Relaxed structures: Pmc21 AlInN2(100) [wurtzite (11-20)] on P63/mmc WSe2(0001)

3 cells of AlInN2(100) on 10 of WSe2(0001), with [010] along [1-100]; the film is strained by +2.4% and −0.8% in the plane and −0.2% along its normal. The learned potential PET-MAD placed the film on the substrate, for up to three pairs of terminations. DFT then relaxed up to 6 Å on each side of the interface, with the rest of the substrate held and the rest of the film rigid, and the same atoms of each slab alone.

The strained slab of Pmc21 AlInN2(100) [wurtzite (11-20)] alone (36 Al, 36 In and 72 N atoms), relaxed in r2SCAN+rVV10:
144
Lattice="0 5.7146 0 -16.4966 0 0 0 0 32" pbc="T T F"
In -13.589 1.703 7.043
In -8.091 1.703 7.044
In -2.592 1.703 7.044
N -15.652 1.837 7.023
N -10.153 1.837 7.023
N -4.654 1.837 7.023
N -12.902 5.454 7.023
N -7.403 5.454 7.023
N -1.905 5.454 7.023
In -16.339 5.588 7.043
In -10.84 5.588 7.043
In -5.341 5.588 7.042
N -12.636 2.883 8.544
N -7.137 2.883 8.544
N -1.638 2.883 8.544
N -15.386 4.409 8.544
N -9.887 4.409 8.543
N -4.388 4.409 8.543
Al -16.232 2.721 8.565
Al -10.733 2.721 8.565
Al -5.234 2.721 8.565
Al -13.482 4.572 8.565
Al -7.984 4.571 8.565
Al -2.485 4.571 8.565
In -13.505 1.798 10.215
In -8.007 1.797 10.215
In -2.508 1.798 10.215
N -15.708 1.877 10.237
N -10.209 1.877 10.237
N -4.711 1.877 10.237
N -12.96 5.416 10.237
N -7.461 5.416 10.237
N -1.962 5.416 10.237
In -16.256 5.496 10.214
In -10.757 5.496 10.214
In -5.258 5.496 10.214
Al -16.254 2.73 11.856
Al -10.755 2.73 11.856
Al -5.256 2.73 11.856
N -12.661 2.877 11.857
N -7.163 2.877 11.857
N -1.664 2.877 11.857
N -15.413 4.416 11.856
N -9.914 4.416 11.856
N -4.415 4.416 11.856
Al -13.506 4.563 11.856
Al -8.007 4.563 11.856
Al -2.509 4.563 11.856
In -13.501 1.794 13.497
In -8.002 1.794 13.497
In -2.503 1.794 13.497
N -15.704 1.879 13.496
N -10.205 1.879 13.496
N -4.706 1.879 13.496
N -12.955 5.415 13.497
N -7.456 5.415 13.497
N -1.958 5.415 13.497
In -16.25 5.5 13.497
In -10.752 5.5 13.497
In -5.253 5.5 13.497
Al -16.254 2.73 15.136
Al -10.755 2.73 15.136
Al -5.256 2.73 15.136
N -12.661 2.877 15.137
N -7.163 2.877 15.137
N -1.664 2.877 15.137
N -15.413 4.416 15.137
N -9.914 4.416 15.137
N -4.415 4.416 15.137
Al -13.506 4.563 15.137
Al -8.007 4.563 15.137
Al -2.509 4.563 15.137
In -13.501 1.794 16.777
In -8.002 1.794 16.777
In -2.503 1.794 16.777
N -15.704 1.879 16.776
N -10.205 1.879 16.776
N -4.706 1.879 16.776
N -12.955 5.415 16.777
N -7.456 5.415 16.777
N -1.958 5.415 16.777
In -16.25 5.5 16.777
In -10.752 5.5 16.777
In -5.253 5.5 16.777
Al -16.254 2.73 18.417
Al -10.755 2.73 18.417
Al -5.256 2.73 18.417
N -12.661 2.877 18.418
N -7.163 2.877 18.418
N -1.664 2.877 18.418
N -15.413 4.416 18.417
N -9.914 4.416 18.417
N -4.415 4.416 18.417
Al -13.506 4.563 18.418
Al -8.007 4.563 18.418
Al -2.509 4.563 18.418
In -13.501 1.794 20.058
In -8.002 1.794 20.058
In -2.503 1.794 20.058
N -15.704 1.879 20.057
N -10.205 1.879 20.057
N -4.706 1.879 20.057
N -12.955 5.415 20.058
N -7.456 5.415 20.058
N -1.958 5.415 20.058
In -16.25 5.5 20.058
In -10.752 5.5 20.058
In -5.253 5.5 20.058
Al -16.248 2.741 21.666
Al -10.749 2.741 21.666
Al -5.25 2.741 21.666
N -12.66 2.853 21.712
N -7.161 2.853 21.712
N -1.663 2.853 21.712
N -15.41 4.439 21.71
N -9.912 4.439 21.71
N -4.413 4.439 21.71
Al -13.499 4.552 21.665
Al -8 4.552 21.665
Al -2.501 4.552 21.665
N -15.668 1.867 23.296
N -10.169 1.867 23.296
N -4.67 1.867 23.296
N -12.918 5.426 23.295
N -7.419 5.426 23.295
N -1.92 5.426 23.295
In -13.471 1.761 23.418
In -7.972 1.761 23.418
In -2.473 1.761 23.418
In -16.219 5.531 23.417
In -10.72 5.531 23.417
In -5.221 5.531 23.417
Al -16.309 2.943 24.682
Al -10.81 2.943 24.682
Al -5.311 2.943 24.682
Al -13.56 4.35 24.68
Al -8.061 4.35 24.68
Al -2.562 4.35 24.68
N -12.57 2.886 24.98
N -7.071 2.886 24.98
N -1.572 2.886 24.98
N -15.319 4.407 24.98
N -9.82 4.407 24.98
N -4.321 4.407 24.98

The interface (36 Al, 36 In, 72 N, 80 Se and 40 W atoms), relaxed in r2SCAN+rVV10:
264
Lattice="0 5.7146 0 -16.4966 0 0 0 0 57.6" pbc="T T F"
Se -14.841 0.946 6.828
Se -11.541 0.946 6.828
Se -8.242 0.946 6.828
Se -4.942 0.946 6.828
Se -1.643 0.946 6.828
Se -16.49 3.803 6.828
Se -13.191 3.803 6.828
Se -9.892 3.803 6.828
Se -6.592 3.803 6.828
Se -3.293 3.803 6.828
W -16.493 1.898 8.492
W -13.194 1.898 8.492
W -9.894 1.898 8.492
W -6.595 1.898 8.492
W -3.296 1.898 8.492
W -14.843 4.755 8.492
W -11.544 4.755 8.492
W -8.245 4.755 8.492
W -4.945 4.755 8.492
W -1.646 4.755 8.492
Se -14.843 0.945 10.152
Se -11.544 0.945 10.152
Se -8.245 0.945 10.152
Se -4.945 0.945 10.152
Se -1.646 0.945 10.152
Se -16.493 3.803 10.152
Se -13.193 3.803 10.152
Se -9.894 3.803 10.152
Se -6.595 3.803 10.152
Se -3.296 3.803 10.152
Se -13.197 1.905 13.468
Se -9.898 1.905 13.468
Se -6.599 1.905 13.468
Se -3.299 1.905 13.468
Se 0 1.905 13.468
Se -14.847 4.762 13.468
Se -11.548 4.762 13.468
Se -8.248 4.762 13.468
Se -4.949 4.762 13.468
Se -1.65 4.762 13.468
W -14.847 0.952 15.135
W -11.548 0.952 15.135
W -8.248 0.952 15.135
W -4.949 0.952 15.135
W -1.65 0.952 15.135
W -13.197 3.81 15.135
W -9.898 3.81 15.135
W -6.599 3.81 15.135
W -3.299 3.81 15.135
W 0 3.81 15.135
Se -13.197 1.905 16.801
Se -9.898 1.905 16.801
Se -6.599 1.905 16.801
Se -3.299 1.905 16.801
Se 0 1.905 16.801
Se -14.847 4.762 16.801
Se -11.548 4.762 16.801
Se -8.248 4.762 16.801
Se -4.949 4.762 16.801
Se -1.65 4.762 16.801
Se -14.847 0.952 20.01
Se -11.548 0.952 20.01
Se -8.248 0.952 20.01
Se -4.949 0.952 20.01
Se -1.65 0.952 20.01
Se -13.197 3.81 20.01
Se -9.898 3.81 20.01
Se -6.599 3.81 20.01
Se -3.299 3.81 20.01
Se 0 3.81 20.01
W -13.197 1.905 21.676
W -9.898 1.905 21.676
W -6.599 1.905 21.676
W -3.299 1.905 21.676
W 0 1.905 21.676
W -14.847 4.762 21.676
W -11.548 4.762 21.676
W -8.248 4.762 21.676
W -4.949 4.762 21.676
W -1.65 4.762 21.676
Se -14.847 0.952 23.342
Se -11.548 0.952 23.342
Se -8.248 0.952 23.342
Se -4.949 0.952 23.342
Se -1.65 0.952 23.342
Se -13.197 3.81 23.342
Se -9.898 3.81 23.342
Se -6.599 3.81 23.342
Se -3.299 3.81 23.342
Se 0 3.81 23.342
Se -16.49 1.969 26.641
Se -13.22 1.964 26.605
Se -9.879 1.97 26.606
Se -6.615 1.974 26.638
Se -3.299 1.95 26.588
Se -14.861 4.824 26.645
Se -11.549 4.807 26.591
Se -8.243 4.827 26.646
Se -4.966 4.808 26.61
Se -1.635 4.81 26.612
W -11.545 1.014 28.234
W -14.847 1.013 28.309
W -8.258 1.017 28.31
W -4.946 1.008 28.262
W -1.658 1.003 28.273
W -13.193 3.867 28.279
W -9.908 3.868 28.286
W -6.599 3.869 28.317
W -3.297 3.859 28.255
W -0.01 3.866 28.319
Se -13.159 1.956 29.93
Se -9.932 1.96 29.948
Se -3.309 1.954 29.915
Se -4.916 4.829 29.931
Se -11.556 4.851 29.914
Se -6.582 1.953 29.971
Se -0.023 1.952 29.978
Se -14.833 4.816 29.975
Se -8.268 4.825 29.981
Se -1.68 4.822 29.951
N -8.563 2.648 32.817
N -14.072 2.673 32.833
N -11.299 4.154 32.85
N -5.822 4.175 32.841
N -0.314 4.2 32.825
N -3.051 2.695 32.85
Al -12.304 2.693 33.118
Al -6.792 2.68 33.07
Al -1.28 2.716 33.109
Al -9.528 4.134 33.105
Al -15.039 4.169 33.068
Al -4.055 4.157 33.121
In -9.467 1.54 34.388
In -14.969 1.555 34.395
In -3.97 1.557 34.398
In -12.217 5.293 34.397
In -6.721 5.295 34.397
In -1.218 5.311 34.391
N -11.662 1.633 34.513
N -6.162 1.641 34.499
N -0.662 1.652 34.512
N -14.409 5.21 34.498
N -8.91 5.198 34.509
N -3.413 5.218 34.515
Al -12.235 2.517 36.14
Al -6.735 2.517 36.13
Al -1.236 2.525 36.139
N -14.141 2.64 36.098
N -8.645 2.633 36.092
N -3.144 2.642 36.099
N -11.393 4.209 36.1
N -5.894 4.211 36.099
N -0.395 4.219 36.093
Al -14.983 4.334 36.13
Al -9.485 4.327 36.138
Al -3.987 4.334 36.141
N -11.688 1.658 37.749
N -6.189 1.658 37.749
N -0.69 1.658 37.749
In -14.984 1.573 37.75
In -9.485 1.573 37.75
In -3.986 1.573 37.75
N -14.438 5.193 37.75
N -8.939 5.193 37.75
N -3.44 5.193 37.75
In -12.235 5.278 37.75
In -6.736 5.278 37.75
In -1.237 5.278 37.75
Al -12.238 2.509 39.39
Al -6.739 2.509 39.39
Al -1.24 2.509 39.39
N -14.144 2.656 39.391
N -8.645 2.656 39.391
N -3.147 2.656 39.391
N -11.397 4.195 39.39
N -5.898 4.195 39.39
N -0.399 4.195 39.39
Al -14.989 4.342 39.391
Al -9.49 4.342 39.391
Al -3.991 4.342 39.391
In -14.984 1.573 41.031
In -9.485 1.573 41.031
In -3.986 1.573 41.031
N -11.688 1.658 41.03
N -6.189 1.658 41.03
N -0.69 1.658 41.03
N -14.438 5.193 41.031
N -8.939 5.193 41.031
N -3.44 5.193 41.031
In -12.235 5.278 41.031
In -6.736 5.278 41.031
In -1.237 5.278 41.031
Al -12.238 2.509 42.67
Al -6.739 2.509 42.67
Al -1.24 2.509 42.67
N -14.144 2.656 42.671
N -8.645 2.656 42.671
N -3.147 2.656 42.671
N -11.397 4.195 42.671
N -5.898 4.195 42.671
N -0.399 4.195 42.671
Al -14.989 4.342 42.671
Al -9.49 4.342 42.671
Al -3.991 4.342 42.671
In -14.984 1.573 44.311
In -9.485 1.573 44.311
In -3.986 1.573 44.311
N -11.688 1.658 44.31
N -6.189 1.658 44.31
N -0.69 1.658 44.31
N -14.438 5.193 44.312
N -8.939 5.193 44.312
N -3.44 5.193 44.312
In -12.235 5.278 44.312
In -6.736 5.278 44.312
In -1.237 5.278 44.312
Al -12.238 2.509 45.951
Al -6.739 2.509 45.951
Al -1.24 2.509 45.951
N -14.144 2.656 45.952
N -8.645 2.656 45.952
N -3.147 2.656 45.952
N -11.397 4.195 45.951
N -5.898 4.195 45.951
N -0.399 4.195 45.951
Al -14.989 4.342 45.952
Al -9.49 4.342 45.952
Al -3.991 4.342 45.952
In -14.987 1.57 47.58
In -9.488 1.57 47.58
In -3.99 1.57 47.58
N -11.693 1.655 47.577
N -6.194 1.655 47.577
N -0.695 1.655 47.577
N -14.443 5.194 47.578
N -8.944 5.194 47.578
N -3.445 5.194 47.578
In -12.238 5.278 47.582
In -6.739 5.278 47.582
In -1.24 5.278 47.582
Al -12.218 2.505 49.24
Al -6.719 2.505 49.24
Al -1.22 2.505 49.24
Al -14.967 4.343 49.242
Al -9.469 4.343 49.242
Al -3.97 4.343 49.242
N -14.125 2.653 49.258
N -8.626 2.653 49.258
N -3.127 2.653 49.258
N -11.376 4.194 49.258
N -5.877 4.194 49.258
N -0.378 4.194 49.258
In -15.079 1.46 50.742
In -9.58 1.46 50.742
In -4.081 1.46 50.742
In -12.328 5.384 50.746
In -6.83 5.384 50.746
In -1.331 5.384 50.746
N -11.632 1.626 50.784
N -6.133 1.626 50.784
N -0.634 1.626 50.784
N -14.38 5.218 50.788
N -8.882 5.218 50.788
N -3.383 5.218 50.788

The strained slab of Pmc21 AlInN2(100) [wurtzite (11-20)] alone (36 Al, 36 In and 72 N atoms), relaxed in r2SCAN+rVV10:
144
Lattice="0 5.7146 0 -16.4966 0 0 0 0 32" pbc="T T F"
N -14.07 2.665 7.007
N -8.571 2.665 7.007
N -3.072 2.665 7.007
N -11.32 4.194 7.007
N -5.821 4.194 7.007
N -0.323 4.194 7.007
Al -12.308 2.726 7.304
Al -6.809 2.727 7.304
Al -1.311 2.726 7.304
Al -15.058 4.133 7.305
Al -9.559 4.133 7.305
Al -4.06 4.133 7.305
In -14.965 1.545 8.581
In -9.466 1.545 8.581
In -3.967 1.545 8.581
In -12.216 5.313 8.581
In -6.717 5.313 8.581
In -1.218 5.313 8.581
N -11.663 1.656 8.7
N -6.164 1.657 8.7
N -0.665 1.656 8.7
N -14.412 5.202 8.701
N -8.913 5.202 8.701
N -3.414 5.202 8.701
Al -12.238 2.526 10.331
Al -6.739 2.526 10.331
Al -1.24 2.526 10.331
N -14.147 2.638 10.288
N -8.648 2.638 10.288
N -3.149 2.638 10.288
N -11.397 4.22 10.288
N -5.898 4.22 10.288
N -0.4 4.22 10.288
Al -14.987 4.333 10.331
Al -9.488 4.333 10.331
Al -3.989 4.333 10.331
In -14.989 1.576 11.943
In -9.49 1.576 11.943
In -3.991 1.576 11.943
N -11.693 1.661 11.942
N -6.194 1.661 11.942
N -0.696 1.661 11.942
N -14.443 5.197 11.943
N -8.944 5.197 11.943
N -3.446 5.197 11.943
In -12.24 5.282 11.943
In -6.741 5.282 11.943
In -1.242 5.282 11.943
Al -12.243 2.512 13.582
Al -6.744 2.512 13.582
Al -1.246 2.512 13.582
N -14.15 2.659 13.583
N -8.651 2.659 13.583
N -3.152 2.659 13.583
N -11.402 4.199 13.583
N -5.903 4.199 13.583
N -0.404 4.199 13.583
Al -14.994 4.345 13.583
Al -9.495 4.345 13.583
Al -3.997 4.345 13.583
In -14.989 1.576 15.223
In -9.49 1.576 15.223
In -3.991 1.576 15.223
N -11.693 1.661 15.222
N -6.194 1.661 15.222
N -0.696 1.661 15.222
N -14.443 5.197 15.223
N -8.944 5.197 15.223
N -3.446 5.197 15.223
In -12.24 5.282 15.223
In -6.741 5.282 15.223
In -1.242 5.282 15.223
Al -12.243 2.512 16.863
Al -6.744 2.512 16.863
Al -1.246 2.512 16.863
N -14.15 2.659 16.864
N -8.651 2.659 16.864
N -3.152 2.659 16.864
N -11.402 4.199 16.863
N -5.903 4.199 16.863
N -0.404 4.199 16.863
Al -14.994 4.345 16.864
Al -9.495 4.345 16.864
Al -3.997 4.345 16.864
In -14.989 1.576 18.504
In -9.49 1.576 18.504
In -3.991 1.576 18.504
N -11.693 1.661 18.503
N -6.194 1.661 18.503
N -0.696 1.661 18.503
N -14.443 5.197 18.504
N -8.944 5.197 18.504
N -3.446 5.197 18.504
In -12.24 5.282 18.504
In -6.741 5.282 18.504
In -1.242 5.282 18.504
Al -12.243 2.512 20.144
Al -6.744 2.512 20.144
Al -1.246 2.512 20.144
N -14.15 2.659 20.145
N -8.651 2.659 20.145
N -3.152 2.659 20.145
N -11.402 4.199 20.144
N -5.903 4.199 20.144
N -0.404 4.199 20.144
Al -14.994 4.345 20.144
Al -9.495 4.345 20.144
Al -3.997 4.345 20.144
In -14.993 1.574 21.772
In -9.494 1.574 21.772
In -3.995 1.574 21.772
N -11.698 1.659 21.77
N -6.199 1.659 21.77
N -0.701 1.659 21.77
N -14.448 5.197 21.771
N -8.949 5.197 21.771
N -3.45 5.197 21.771
In -12.243 5.282 21.774
In -6.744 5.282 21.774
In -1.245 5.282 21.774
Al -12.223 2.508 23.433
Al -6.724 2.508 23.433
Al -1.226 2.508 23.433
Al -14.973 4.347 23.435
Al -9.474 4.347 23.435
Al -3.975 4.347 23.435
N -14.13 2.657 23.45
N -8.631 2.657 23.45
N -3.132 2.657 23.45
N -11.381 4.198 23.451
N -5.882 4.198 23.451
N -0.383 4.198 23.451
In -15.084 1.464 24.934
In -9.585 1.464 24.934
In -4.086 1.464 24.934
In -12.334 5.387 24.938
In -6.835 5.387 24.938
In -1.336 5.387 24.938
N -11.637 1.63 24.977
N -6.138 1.63 24.977
N -0.639 1.63 24.977
N -14.386 5.222 24.98
N -8.887 5.222 24.98
N -3.388 5.222 24.98
